Relaxed structures from a DFT study of W on Al's site in Al7BN8 (Cm)

They can include metastable forms and reference structures, such as a clean host or a free molecule. Learned potentials proposed many of the starting structures, and made any amorphous part.

A periodic cell (Al104B15N120W, charge +2, atomic moments summing to 0.9 μB), relaxed in r2SCAN:
240
Lattice="9.7746 -9.1373 5.2844 -9.7746 -9.1373 -5.2844 4.8652 -9.1373 -10.5552" pbc="T T T"
N -1.676 -16.409 -13.224
Al 0.069 -22.863 -13.139
Al 0.071 -19.788 -13.114
Al -4.797 -16.761 -13.09
Al 0.069 -13.647 -13.131
N -1.89 -19.692 -13.021
N 0.804 -21.322 -12.288
N 0.624 -18.245 -12.293
N -4.224 -15.224 -12.273
N 0.846 -15.164 -12.279
Al -2.403 -15.028 -12.225
B -2.58 -18.695 -12.044
N 2.969 -21.328 -10.676
N -1.943 -18.348 -10.696
N 2.972 -15.218 -10.676
N -1.913 -12.167 -10.676
Al -0.014 -18.286 -10.568
Al -4.903 -15.223 -10.551
Al -0.014 -12.167 -10.555
N 3.148 -24.377 -10.53
Al 0.122 -21.334 -10.529
N 3.115 -18.273 -10.54
N -1.758 -15.218 -10.53
Al 0.122 -15.213 -10.531
N 3.13 -12.172 -10.532
N 0.582 -16.782 -9.656
Al 2.477 -16.781 -9.652
Al -2.413 -16.718 -9.659
N 5.556 -25.915 -9.616
Al 2.488 -22.882 -9.645
N 5.506 -22.819 -9.632
N 0.597 -19.775 -9.646
Al 2.484 -19.766 -9.647
N 5.487 -19.82 -9.639
N -4.284 -16.732 -9.647
N 5.486 -16.725 -9.636
N -4.277 -13.728 -9.641
Al -2.395 -13.72 -9.626
N 0.603 -13.668 -9.637
Al 2.484 -13.664 -9.644
N 5.489 -13.73 -9.635
N 0.606 -10.673 -9.636
Al 2.476 -10.687 -9.647
N 5.497 -10.636 -9.628
Al 4.94 -22.844 -7.856
Al 0.075 -19.809 -7.858
Al 4.946 -19.777 -7.861
Al 9.837 -19.783 -7.853
Al 4.943 -16.766 -7.862
Al 0.061 -16.743 -7.867
Al 9.837 -16.734 -7.853
Al -4.819 -13.693 -7.862
Al 0.066 -13.716 -7.859
Al 4.94 -13.715 -7.86
Al -4.812 -10.683 -7.882
Al 4.909 -10.721 -7.865
Al 0.066 -10.648 -7.861
N 3.036 -22.974 -7.801
N 7.924 -22.596 -7.788
N 7.918 -19.883 -7.799
N 3.029 -19.671 -7.807
N 3.025 -16.877 -7.811
N -1.855 -16.635 -7.821
N 7.919 -16.619 -7.797
N 7.927 -13.851 -7.805
N -1.851 -13.826 -7.796
N 3.027 -13.58 -7.801
N -6.728 -10.793 -7.823
N 3.021 -10.789 -7.803
N -1.851 -10.53 -7.805
N 3.07 -7.51 -7.802
N -4.062 -9.141 -7.052
N 0.66 -21.322 -6.999
Al 2.499 -21.318 -6.986
N 5.699 -21.308 -7.019
B 7.342 -21.264 -7.005
N 10.432 -21.286 -6.982
N 0.816 -18.273 -7.024
B 2.445 -18.273 -7.01
N 5.534 -18.27 -6.996
Al 7.373 -18.256 -6.979
N 10.598 -18.26 -7.006
B 7.334 -15.252 -7.001
N -4.066 -15.227 -7.024
B -2.439 -15.225 -7.005
N 0.65 -15.233 -7.004
Al 2.489 -15.233 -6.992
N 5.703 -15.236 -7.018
N 10.43 -15.229 -6.983
Al 7.367 -12.275 -6.953
B -7.321 -12.192 -7.016
N -4.231 -12.18 -6.997
Al -2.389 -12.179 -6.983
N 0.813 -12.182 -7.016
B 2.437 -12.192 -6.997
N 5.533 -12.204 -6.991
N 5.727 -9.215 -6.972
B -2.426 -9.143 -7.029
N 0.651 -9.137 -6.994
Al 2.487 -9.145 -6.981
N 2.977 -18.275 -5.41
N 12.76 -18.265 -5.385
N -1.908 -15.232 -5.41
N 7.864 -15.238 -5.398
N -6.784 -12.188 -5.396
N 2.969 -12.181 -5.405
N -1.932 -9.145 -5.402
N 2.977 -6.093 -5.4
N 3.139 -21.324 -5.263
Al 5.016 -21.315 -5.262
Al 0.129 -18.272 -5.266
Al 4.876 -18.274 -5.285
N 8.02 -18.268 -5.256
Al 9.893 -18.267 -5.255
Al -0.011 -15.233 -5.289
N 3.133 -15.227 -5.268
Al 5.01 -15.233 -5.266
Al 9.762 -15.234 -5.272
Al -4.885 -12.2 -5.282
N -1.758 -12.186 -5.257
Al 0.118 -12.185 -5.261
Al 4.864 -12.195 -5.273
N -6.582 -9.205 -5.311
Al -4.638 -9.173 -5.292
Al -0.017 -9.141 -5.281
N 3.118 -9.14 -5.255
Al 0.13 -6.087 -5.262
N 8.015 -12.206 -5.243
Al 4.973 -9.152 -5.205
N 0.617 -19.818 -4.362
Al 2.496 -19.832 -4.389
N 5.497 -19.769 -4.365
Al 7.377 -19.756 -4.368
Al -2.39 -16.782 -4.374
N 5.495 -16.778 -4.365
Al 7.375 -16.786 -4.368
N 0.617 -16.726 -4.363
Al 2.494 -16.719 -4.392
Al 12.26 -16.722 -4.355
N -4.268 -13.686 -4.36
Al -2.389 -13.683 -4.373
N 0.604 -13.735 -4.366
Al 2.482 -13.738 -4.391
N 5.498 -13.686 -4.365
Al 7.378 -13.699 -4.354
N 10.386 -13.741 -4.353
Al -7.285 -10.69 -4.352
Al -2.382 -10.709 -4.352
N 0.597 -10.637 -4.359
Al 2.476 -10.632 -4.365
W -7.086 -7.607 -4.381
N -4.297 -7.583 -4.407
Al -2.368 -7.578 -4.388
N 0.594 -7.64 -4.363
Al 2.478 -7.645 -4.364
N 0.612 -4.539 -4.363
Al 2.493 -4.532 -4.368
N 10.388 -16.725 -4.35
Al 7.367 -10.755 -4.303
N -4.283 -10.7 -4.341
N 5.491 -10.703 -4.344
Al 0.075 -16.76 -2.593
Al 9.843 -16.765 -2.577
Al 4.966 -16.735 -2.596
Al 0.067 -13.684 -2.591
Al 4.961 -13.707 -2.594
Al 9.852 -13.697 -2.575
Al 0.073 -10.669 -2.577
Al 4.946 -10.648 -2.565
Al 0.066 -7.6 -2.581
Al 4.954 -7.624 -2.575
Al -4.663 -7.538 -2.583
Al 0.085 -4.576 -2.583
N -1.833 -16.873 -2.527
N 7.928 -16.882 -2.522
N 3.042 -16.619 -2.531
N 3.035 -13.826 -2.548
N -1.846 -13.581 -2.522
N 7.934 -13.583 -2.518
N -1.85 -10.787 -2.514
N 7.931 -10.792 -2.499
N 3.033 -10.532 -2.526
N 3.037 -7.737 -2.528
N -1.868 -7.481 -2.535
N -1.828 -4.674 -2.518
N 3.036 -4.437 -2.519
Al 2.501 -18.292 -1.784
B 2.448 -15.183 -1.807
N 0.674 -18.267 -1.709
Al -2.372 -15.232 -1.704
N 0.836 -15.223 -1.747
N 5.56 -15.222 -1.744
Al 7.401 -15.227 -1.715
N 10.605 -15.235 -1.734
B 12.232 -15.222 -1.704
B -2.424 -12.19 -1.715
N 0.66 -12.185 -1.717
Al 2.499 -12.173 -1.71
N 5.711 -12.184 -1.735
B 7.346 -12.186 -1.706
Al -2.38 -9.136 -1.706
N 0.818 -9.133 -1.739
B 2.453 -9.129 -1.721
N 5.545 -9.136 -1.715
Al 7.386 -9.135 -1.699
N 0.658 -6.09 -1.719
Al 2.5 -6.094 -1.705
B -2.409 -6.044 -1.705
Al -2.371 -3.024 -1.704
N 0.832 -3.038 -1.738
N 3.033 -15.13 -0.204
N 7.872 -12.178 -0.116
N 2.986 -9.125 -0.128
Al 0.147 -15.205 0.008
Al 4.961 -15.169 -0.031
N 8.018 -15.22 0.019
Al 0.003 -12.176 -0.001
N 3.153 -12.152 0.011
Al 5.031 -12.158 0.022
Al 9.772 -12.178 0.001
Al 0.132 -9.133 0.02
Al 4.886 -9.128 0.003
N 8.029 -9.131 0.023
Al 0.005 -6.093 0
N 3.144 -6.093 0.018
Al 5.021 -6.094 0.02
Al 0.135 -3.056 0.014
Al -0.002 -0.024 -0.006
N 5.516 -13.707 0.932
Al 7.405 -13.722 0.922
Al 2.51 -13.592 0.934
Al 2.504 -10.663 0.91
N 5.512 -10.62 0.926
Al 7.392 -10.617 0.915
Al 2.501 -7.579 0.911
N 5.506 -7.636 0.925
Al 2.503 -4.617 0.912
Al 9.853 -10.646 2.696
N 7.944 -10.519 2.761
B 7.356 -9.125 3.553

A periodic cell (Al41B6N48W, charge +2, atomic moments summing to 0.9 μB), relaxed in r2SCAN:
96
Lattice="9.7657 0 0.0055 4.8829 -9.1373 0.0027 -0.0177 0 -10.5579" pbc="T T T"
Al 9.826 -6.055 -10.525
N 12.923 -6.1 -10.547
Al 9.889 -3.054 -10.53
N 8.014 -3.03 -10.536
N 7.949 -5.981 -10.437
N 5.504 -7.641 -9.659
N 10.388 -7.599 -9.651
Al 12.282 -7.586 -9.65
W 7.491 -7.607 -9.604
Al 2.516 -4.615 -9.637
N 10.41 -4.572 -9.608
N 5.491 -4.541 -9.637
Al 7.362 -4.441 -9.559
Al 2.467 -1.563 -9.623
N 5.478 -1.556 -9.627
Al 7.367 -1.547 -9.642
N 10.369 -1.494 -9.628
Al 4.952 -4.582 -7.855
Al 9.798 -1.573 -7.859
Al 4.972 -7.627 -7.824
Al 9.958 -7.57 -7.842
N 12.825 -7.514 -7.806
N 8.097 -7.44 -7.838
N 3.054 -4.715 -7.794
Al 9.841 -4.551 -7.842
N 7.919 -4.349 -7.752
N 7.904 -1.636 -7.8
Al 4.959 -1.509 -7.842
N 3.007 -1.425 -7.754
N 10.419 -9.126 -6.998
N 5.557 -6.101 -7.003
N 10.637 -6.059 -6.993
B 12.24 -6.066 -6.97
Al 7.388 -5.975 -6.96
Al 2.489 -3.117 -6.958
N 5.693 -3.041 -7.014
B 7.338 -3.022 -6.985
N 10.424 -3.048 -6.977
N 0.839 -0.064 -6.992
Al 7.379 -0.006 -6.98
B 2.332 -0.37 -6.808
N 12.748 -6.103 -5.391
N 7.855 -3.028 -5.391
N 2.954 -0.082 -5.416
Al 4.874 -6.101 -5.287
N 8.015 -6.09 -5.252
Al 9.892 -6.094 -5.256
Al 5 -3.052 -5.264
Al 9.75 -3.055 -5.265
Al 4.876 -0.02 -5.29
N 7.998 -0.01 -5.252
N 3.126 -3.074 -5.243
Al 0.089 -0.027 -5.233
N 10.35 -7.652 -4.365
Al 12.238 -7.656 -4.375
N 5.49 -7.609 -4.38
Al 7.356 -7.61 -4.447
Al 2.482 -4.56 -4.361
N 5.49 -4.601 -4.374
Al 7.364 -4.582 -4.409
N 5.478 -1.506 -4.361
Al 7.357 -1.496 -4.359
N 10.369 -4.553 -4.348
Al 2.476 -1.62 -4.328
N 10.37 -1.564 -4.339
Al 4.927 -7.655 -2.613
Al 9.837 -7.599 -2.587
N 7.889 -7.47 -2.565
N 7.89 -4.739 -2.557
Al 9.836 -4.596 -2.58
Al 4.929 -4.537 -2.61
Al 4.954 -1.545 -2.586
Al 9.822 -1.533 -2.571
N 12.79 -7.755 -2.529
N 3.026 -4.453 -2.517
N 3.036 -1.665 -2.511
N 7.91 -1.409 -2.517
B 7.239 -6.093 -2.109
N 5.725 -6.099 -1.811
Al 2.485 -0.02 -1.757
N 5.696 -0.004 -1.759
N 10.416 -6.099 -1.705
Al 12.262 -6.106 -1.704
B 2.446 -3.072 -1.714
N 5.536 -3.057 -1.718
Al 7.37 -3.062 -1.696
N 10.579 -3.06 -1.729
N 0.656 -0.006 -1.723
B 7.336 -0.01 -1.746
N 2.988 -3.063 -0.117
N 7.859 -0.002 -0.127
Al 5.046 -6.058 -0.027
Al 4.883 -3.048 -0.002
N 3.17 -0.078 -0.002
Al 5.103 -0.02 0.004
Al 9.742 -0.035 -0.02

A periodic cell (Al41B6N48W, charge +3), relaxed in HSE06:
96
Lattice="9.7657 0 0.0055 4.8829 -9.1373 0.0027 -0.0177 0 -10.5579" pbc="T T T"
N 8.046 -9.125 -10.533
Al 9.862 -6.054 -10.518
N 12.933 -6.099 -10.543
N 8.019 -3.037 -10.543
Al 9.897 -3.046 -10.532
N 7.945 -6.04 -10.418
N 5.563 -7.624 -9.623
W 7.463 -7.575 -9.6
N 10.404 -7.591 -9.643
Al 12.293 -7.584 -9.642
Al 2.521 -4.606 -9.633
N 10.409 -4.567 -9.607
N 5.506 -4.539 -9.64
N 5.47 -1.551 -9.626
Al 7.365 -1.553 -9.637
Al 2.471 -1.547 -9.615
N 10.374 -1.481 -9.624
Al 7.372 -4.428 -9.549
N 8.059 -7.452 -7.9
Al 4.957 -4.582 -7.852
Al 9.795 -1.577 -7.854
Al 4.953 -7.629 -7.774
Al 9.981 -7.57 -7.844
N 12.828 -7.518 -7.802
N 3.055 -4.724 -7.789
Al 9.848 -4.544 -7.837
N 7.926 -4.345 -7.752
N 7.898 -1.646 -7.797
Al 4.958 -1.513 -7.837
N 3.001 -1.42 -7.747
N 10.407 -9.123 -6.999
N 5.56 -6.101 -6.997
N 10.633 -6.058 -6.996
B 12.239 -6.057 -6.965
Al 7.383 -5.949 -6.958
N 5.698 -3.043 -7.014
B 7.338 -3.016 -6.983
N 10.428 -3.047 -6.973
N 0.84 -0.073 -6.984
Al 7.372 -0.014 -6.978
Al 2.491 -3.123 -6.949
B 2.316 -0.407 -6.789
N 12.741 -6.1 -5.401
N 7.853 -3.03 -5.399
N 2.945 -0.088 -5.428
Al 4.867 -6.095 -5.278
N 8.017 -6.1 -5.268
Al 9.896 -6.093 -5.253
Al 5.003 -3.053 -5.261
Al 9.75 -3.053 -5.262
Al 4.873 -0.025 -5.287
N 7.994 -0.011 -5.255
N 3.127 -3.073 -5.238
Al 0.083 -0.033 -5.222
Al 7.346 -7.615 -4.461
N 10.344 -7.654 -4.368
Al 12.233 -7.657 -4.38
N 5.482 -7.609 -4.381
Al 2.48 -4.557 -4.357
N 5.491 -4.601 -4.372
Al 7.365 -4.584 -4.419
N 5.477 -1.507 -4.359
Al 7.356 -1.495 -4.359
N 10.366 -4.553 -4.347
Al 2.476 -1.624 -4.317
N 10.37 -1.564 -4.33
Al 4.92 -7.655 -2.615
Al 9.84 -7.592 -2.593
N 7.882 -7.457 -2.578
N 7.887 -4.752 -2.56
Al 9.84 -4.594 -2.579
Al 4.927 -4.528 -2.613
Al 4.959 -1.542 -2.585
Al 9.823 -1.527 -2.565
N 12.783 -7.758 -2.527
N 3.023 -4.439 -2.507
N 3.037 -1.654 -2.492
N 7.908 -1.397 -2.511
B 7.225 -6.093 -2.164
N 10.585 -9.134 -1.758
N 5.732 -6.1 -1.816
Al 2.482 -0.002 -1.765
B 7.337 -0.005 -1.76
N 5.542 -9.131 -1.708
N 10.415 -6.096 -1.698
Al 12.265 -6.101 -1.707
B 2.445 -3.062 -1.712
N 5.539 -3.054 -1.716
Al 7.369 -3.059 -1.703
N 10.584 -3.055 -1.726
N 2.986 -3.043 -0.114
N 7.858 0.001 -0.122
Al 5.044 -6.031 -0.04
Al 4.885 -3.042 -0.005
Al 5.144 -0.01 0.004
Al 9.735 -0.045 -0.021

A periodic cell (Al41B6N48W, charge +2, net moment 1 μB), relaxed in HSE06:
96
Lattice="9.7657 0 0.0055 4.8829 -9.1373 0.0027 -0.0177 0 -10.5579" pbc="T T T"
Al 5.006 -6.074 -10.552
N 12.901 -6.103 -10.532
N 8.014 -3.029 -10.539
Al 9.888 -3.049 -10.538
W 7.525 -7.618 -9.651
N 10.348 -7.591 -9.675
N 5.539 -7.644 -9.62
Al 12.263 -7.588 -9.65
Al 2.493 -4.617 -9.637
N 5.5 -4.554 -9.632
N 10.373 -4.589 -9.623
Al 7.37 -4.477 -9.624
Al 2.461 -1.554 -9.621
N 5.47 -1.563 -9.62
Al 7.363 -1.557 -9.633
N 10.367 -1.498 -9.622
N 8.083 -7.28 -7.96
Al 9.957 -7.55 -7.859
Al 4.953 -4.58 -7.853
Al 9.792 -1.572 -7.855
Al 4.967 -7.627 -7.808
N 12.814 -7.503 -7.803
N 3.048 -4.72 -7.796
Al 9.829 -4.549 -7.847
N 7.909 -4.329 -7.785
N 7.894 -1.63 -7.791
Al 4.953 -1.509 -7.836
N 2.995 -1.413 -7.741
N 10.395 -9.108 -7.01
Al 12.248 -9.133 -6.973
N 5.542 -6.097 -6.986
N 10.635 -6.054 -6.998
B 12.238 -6.067 -6.971
Al 2.485 -3.127 -6.951
N 10.421 -3.051 -6.981
N 5.692 -3.038 -7.011
B 7.331 -3.01 -6.998
N 0.841 -0.073 -6.974
Al 7.362 -5.906 -6.944
B 2.305 -0.419 -6.77
N 12.745 -6.102 -5.397
N 7.849 -3.039 -5.4
N 2.942 -0.079 -5.423
Al 4.872 -6.097 -5.265
N 8.017 -6.091 -5.254
Al 9.898 -6.091 -5.253
Al 5.011 -3.06 -5.253
Al 9.745 -3.055 -5.266
Al 4.869 -0.019 -5.291
N 7.997 -0.006 -5.255
N 3.131 -3.076 -5.244
Al 0.09 -0.02 -5.212
N 10.352 -7.656 -4.373
Al 12.242 -7.655 -4.367
N 5.49 -7.603 -4.36
Al 7.359 -7.59 -4.396
Al 2.491 -4.559 -4.352
N 5.495 -4.604 -4.354
Al 7.373 -4.593 -4.362
N 10.377 -4.548 -4.355
N 5.481 -1.504 -4.366
Al 7.362 -1.496 -4.364
Al 2.478 -1.627 -4.321
N 10.37 -1.565 -4.334
Al 4.953 -7.632 -2.582
Al 9.839 -7.608 -2.593
Al 4.955 -4.554 -2.581
Al 9.844 -4.582 -2.586
Al 4.964 -1.55 -2.588
Al 9.827 -1.525 -2.563
N 12.802 -7.76 -2.521
N 7.914 -7.493 -2.538
N 7.918 -4.7 -2.531
N 3.039 -4.441 -2.506
N 3.043 -1.679 -2.507
N 7.916 -1.388 -2.517
B 7.327 -6.058 -1.801
Al 2.487 -0.026 -1.778
N 5.718 -0.008 -1.765
B 7.347 -0.005 -1.756
N 5.715 -6.095 -1.745
N 10.443 -6.097 -1.74
Al 12.281 -6.104 -1.709
B 2.453 -3.072 -1.718
N 10.597 -3.055 -1.727
N 5.547 -3.05 -1.709
Al 7.383 -3.043 -1.704
N 0.66 -0.004 -1.705
N 7.902 -6.02 -0.212
N 2.983 -3.06 -0.106
N 7.856 -0.003 -0.116
Al 9.831 -6.051 -0.031
Al 4.884 -3.059 0
N 3.18 -0.062 -0.022
Al 5.124 -0.037 -0.01
Al 9.747 -0.029 0

A periodic cell (Al41B6N48W, charge +1, net moment 2 μB), relaxed in HSE06:
96
Lattice="9.7657 0 0.0055 4.8829 -9.1373 0.0027 -0.0177 0 -10.5579" pbc="T T T"
Al 4.998 -6.082 -10.549
N 12.88 -6.107 -10.528
N 8.015 -3.031 -10.539
Al 9.889 -3.041 -10.538
N 5.53 -7.627 -9.636
W 7.577 -7.645 -9.629
N 10.26 -7.594 -9.633
Al 12.218 -7.58 -9.635
Al 2.491 -4.611 -9.641
N 10.375 -4.585 -9.629
N 5.481 -4.547 -9.634
Al 7.355 -4.488 -9.632
Al 2.468 -1.555 -9.632
N 5.5 -1.567 -9.629
Al 7.381 -1.557 -9.631
N 10.366 -1.489 -9.632
Al 4.948 -4.584 -7.852
Al 9.834 -4.557 -7.852
Al 4.954 -1.52 -7.852
Al 4.947 -7.611 -7.844
Al 9.87 -7.621 -7.798
N 12.787 -7.494 -7.804
N 3.032 -4.71 -7.796
N 7.914 -4.439 -7.795
N 7.918 -1.66 -7.791
Al 9.834 -1.539 -7.846
N 3.03 -1.397 -7.796
N 7.935 -7.77 -7.661
N 5.538 -6.098 -6.993
N 10.595 -6.082 -7.004
B 12.22 -6.08 -6.986
Al 2.496 -3.058 -6.978
N 5.707 -3.051 -7.016
B 7.332 -3.041 -6.99
N 10.424 -3.05 -6.991
N 0.821 -0.006 -7.006
N 5.547 -0.014 -6.986
Al 7.386 -0.013 -6.975
Al 7.371 -6.058 -6.94
B 2.436 -0.033 -6.938
N 12.74 -6.096 -5.405
N 7.856 -3.047 -5.408
N 2.97 -0.023 -5.384
Al 4.872 -6.096 -5.274
N 3.136 -3.055 -5.26
Al 5.012 -3.051 -5.261
Al 9.756 -3.048 -5.277
Al 4.875 -0.012 -5.271
N 8.018 -0.002 -5.254
N 8.02 -6.088 -5.236
Al 9.898 -6.088 -5.245
Al 0.125 -0.005 -5.249
Al 12.257 -7.651 -4.368
N 5.495 -7.592 -4.356
Al 7.374 -7.585 -4.366
N 10.373 -7.644 -4.359
N 5.49 -4.597 -4.361
Al 7.369 -4.593 -4.368
Al 2.495 -4.541 -4.37
N 10.381 -4.541 -4.356
Al 2.486 -1.579 -4.367
N 5.498 -1.506 -4.36
Al 7.378 -1.492 -4.368
N 10.373 -1.555 -4.349
Al 4.957 -7.627 -2.583
Al 9.841 -7.602 -2.583
Al 4.952 -4.55 -2.586
Al 9.842 -4.577 -2.585
Al 4.96 -1.545 -2.59
Al 9.837 -1.516 -2.574
N 12.805 -7.752 -2.518
N 7.919 -7.486 -2.514
N 7.917 -4.689 -2.533
N 3.036 -4.441 -2.519
N 3.039 -1.674 -2.527
N 7.923 -1.384 -2.516
B 7.323 -6.05 -1.77
Al 2.49 -0.025 -1.765
N 5.726 -0.002 -1.763
B 12.231 -9.136 -1.748
N 5.705 -6.084 -1.748
N 10.435 -6.092 -1.723
Al 12.274 -6.097 -1.707
B 2.455 -3.062 -1.73
N 5.547 -3.046 -1.714
Al 7.385 -3.037 -1.704
N 10.596 -3.049 -1.733
N 0.66 -0.001 -1.71
N 7.869 -5.995 -0.204
N 12.73 -9.126 -0.106
N 2.984 -3.066 -0.126
Al 14.639 -9.136 0.007
Al 9.784 -6.044 -0.02
Al 4.884 -3.054 -0.003
N 3.2 -0.101 -0.036
Al 5.108 -0.047 -0.012

A periodic cell (Al41B6N48W, net moment 1 μB), relaxed in HSE06:
96
Lattice="9.7657 0 0.0055 4.8829 -9.1373 0.0027 -0.0177 0 -10.5579" pbc="T T T"
Al 4.875 -9.123 -10.546
Al 5.012 -6.078 -10.55
Al 9.722 -6.061 -10.545
N 12.889 -6.102 -10.526
N 8.021 -3.04 -10.533
Al 9.894 -3.04 -10.534
N 5.522 -7.61 -9.626
W 7.584 -7.602 -9.588
N 10.299 -7.611 -9.636
Al 12.229 -7.58 -9.632
Al 2.49 -4.61 -9.64
N 10.376 -4.583 -9.629
N 5.502 -4.546 -9.634
Al 7.395 -4.541 -9.628
N 5.514 -1.569 -9.629
Al 7.392 -1.562 -9.631
Al 2.489 -1.529 -9.64
N 10.38 -1.487 -9.632
Al 4.965 -4.582 -7.856
Al 9.817 -4.568 -7.857
Al 4.957 -1.514 -7.854
Al 4.959 -7.608 -7.841
Al 9.827 -7.608 -7.817
N 12.797 -7.486 -7.795
N 3.041 -4.715 -7.796
N 7.905 -4.373 -7.763
N 7.925 -1.64 -7.792
Al 9.839 -1.542 -7.846
N 3.037 -1.423 -7.797
N 7.915 -7.845 -7.596
N 5.559 -6.094 -6.997
Al 7.407 -6.073 -6.995
N 10.598 -6.085 -7.004
B 12.226 -6.087 -6.992
Al 2.499 -3.067 -6.981
N 10.426 -3.058 -6.991
N 5.704 -3.041 -7.012
B 7.341 -3.035 -6.992
N 0.814 -0.018 -6.998
N 5.545 -0.001 -6.991
Al 7.383 -0.001 -6.976
B 2.439 -0.037 -6.935
N 12.75 -6.097 -5.404
N 7.861 -3.033 -5.4
N 2.971 -0.042 -5.365
Al 4.886 -6.095 -5.283
N 8.021 -6.085 -5.258
N 3.134 -3.058 -5.256
Al 9.759 -3.051 -5.275
Al 5.011 -3.045 -5.263
Al 4.874 -0.007 -5.275
Al 9.897 -6.09 -5.25
Al 0.124 -0.01 -5.248
N 8.016 0 -5.25
N 5.498 -7.594 -4.363
Al 7.381 -7.588 -4.382
N 10.379 -7.641 -4.357
Al 12.261 -7.648 -4.366
N 5.492 -4.593 -4.367
Al 7.373 -4.59 -4.388
Al 2.499 -4.546 -4.369
N 10.386 -4.546 -4.352
Al 2.489 -1.582 -4.354
N 5.499 -1.502 -4.357
Al 7.38 -1.49 -4.362
N 10.373 -1.558 -4.343
Al 4.963 -7.625 -2.586
Al 9.842 -7.599 -2.579
N 7.918 -4.677 -2.563
Al 9.841 -4.583 -2.578
Al 4.954 -4.55 -2.591
Al 4.965 -1.542 -2.584
Al 9.845 -1.514 -2.566
N 12.812 -7.749 -2.517
N 7.923 -7.493 -2.543
N 3.038 -4.442 -2.518
N 3.043 -1.675 -2.517
N 7.931 -1.384 -2.511
N 5.694 -6.083 -1.763
B 7.325 -6.048 -1.78
N 5.74 -0.002 -1.764
N 5.554 -9.134 -1.705
N 10.431 -6.094 -1.703
Al 12.271 -6.097 -1.697
B 2.463 -3.059 -1.724
N 5.553 -3.047 -1.715
Al 7.394 -3.045 -1.701
N 10.602 -3.049 -1.73
Al 2.507 -0.011 -1.744
B 7.357 0.001 -1.748
N 7.85 -5.981 -0.293
N 12.749 -9.127 -0.108
N 2.994 -3.063 -0.125
Al 4.899 -3.056 0.003
N 3.238 -0.08 -0.034
Al 5.113 -0.045 -0.01

A periodic cell (Al41B6N48W, charge -1, net moment 2 μB), relaxed in HSE06:
96
Lattice="9.7657 0 0.0055 4.8829 -9.1373 0.0027 -0.0177 0 -10.5579" pbc="T T T"
Al 4.874 -9.133 -10.552
Al 5.024 -6.098 -10.539
N 12.887 -6.109 -10.525
Al 9.721 -6.05 -10.547
Al 4.882 -3.065 -10.55
N 8.001 -3.08 -10.51
Al 9.873 -3.052 -10.528
Al 2.479 -1.516 -9.65
N 5.507 -7.641 -9.639
N 10.285 -7.614 -9.633
Al 12.222 -7.589 -9.632
Al 2.497 -4.61 -9.638
N 5.49 -4.554 -9.634
Al 7.403 -4.644 -9.575
N 10.387 -4.581 -9.627
N 5.499 -1.565 -9.631
Al 7.381 -1.582 -9.629
N 10.368 -1.5 -9.635
W 7.618 -7.516 -9.524
Al 4.973 -7.601 -7.858
Al 4.972 -4.577 -7.854
Al 9.788 -4.569 -7.861
Al 4.947 -1.507 -7.854
Al 9.824 -7.597 -7.803
N 12.796 -7.478 -7.793
N 3.044 -4.715 -7.792
N 7.922 -1.604 -7.79
Al 9.834 -1.54 -7.849
N 3.032 -1.442 -7.803
N 7.894 -4.276 -7.717
N 7.936 -7.892 -7.555
Al 7.415 -6.06 -7.11
N 10.43 -9.136 -6.982
Al 12.266 -9.122 -6.969
N 5.553 -6.09 -6.996
N 10.608 -6.076 -7.001
B 12.227 -6.082 -6.995
Al 2.494 -3.073 -6.984
N 10.422 -3.057 -6.99
N 5.692 -3.022 -7.004
B 7.343 -3.002 -6.982
N 0.812 -0.02 -6.998
B 2.442 -0.045 -6.93
N 12.752 -6.096 -5.397
N 7.855 -3.006 -5.38
N 2.966 -0.06 -5.357
Al 4.89 -6.093 -5.29
N 8.01 -6.079 -5.311
Al 9.881 -6.087 -5.261
N 3.125 -3.061 -5.253
Al 5.003 -3.04 -5.26
Al 9.751 -3.05 -5.278
Al 0.12 -0.01 -5.251
Al 4.867 -0.007 -5.274
N 12.893 -9.133 -5.237
N 5.495 -7.594 -4.368
Al 7.38 -7.582 -4.418
N 10.374 -7.637 -4.361
Al 12.256 -7.641 -4.362
Al 2.494 -4.55 -4.368
N 5.487 -4.59 -4.37
Al 7.37 -4.59 -4.42
N 10.381 -4.546 -4.356
Al 2.48 -1.588 -4.347
N 10.365 -1.56 -4.341
N 5.49 -1.498 -4.347
Al 7.372 -1.483 -4.344
Al 4.961 -7.629 -2.59
Al 9.833 -7.603 -2.582
N 7.92 -7.506 -2.58
N 7.913 -4.678 -2.595
Al 4.954 -4.556 -2.591
Al 9.833 -4.589 -2.582
Al 4.953 -1.545 -2.575
Al 9.834 -1.522 -2.564
N 12.807 -7.754 -2.515
N 3.036 -4.447 -2.519
N 3.032 -1.682 -2.516
N 7.919 -1.393 -2.495
N 5.692 -6.089 -1.768
B 7.333 -6.051 -1.799
N 5.724 -0.004 -1.753
N 10.435 -6.098 -1.711
Al 12.272 -6.1 -1.695
B 2.459 -3.058 -1.717
N 5.548 -3.052 -1.714
Al 7.389 -3.07 -1.685
N 10.591 -3.056 -1.727
N 0.659 -0.004 -1.72
Al 2.496 -0.004 -1.741
B 7.347 -0.009 -1.727
N 7.875 -5.975 -0.361
N 2.993 -3.064 -0.129
N 7.859 -0.003 -0.112
N 3.185 -0.069 -0.04
Al 5.056 -0.043 -0.004
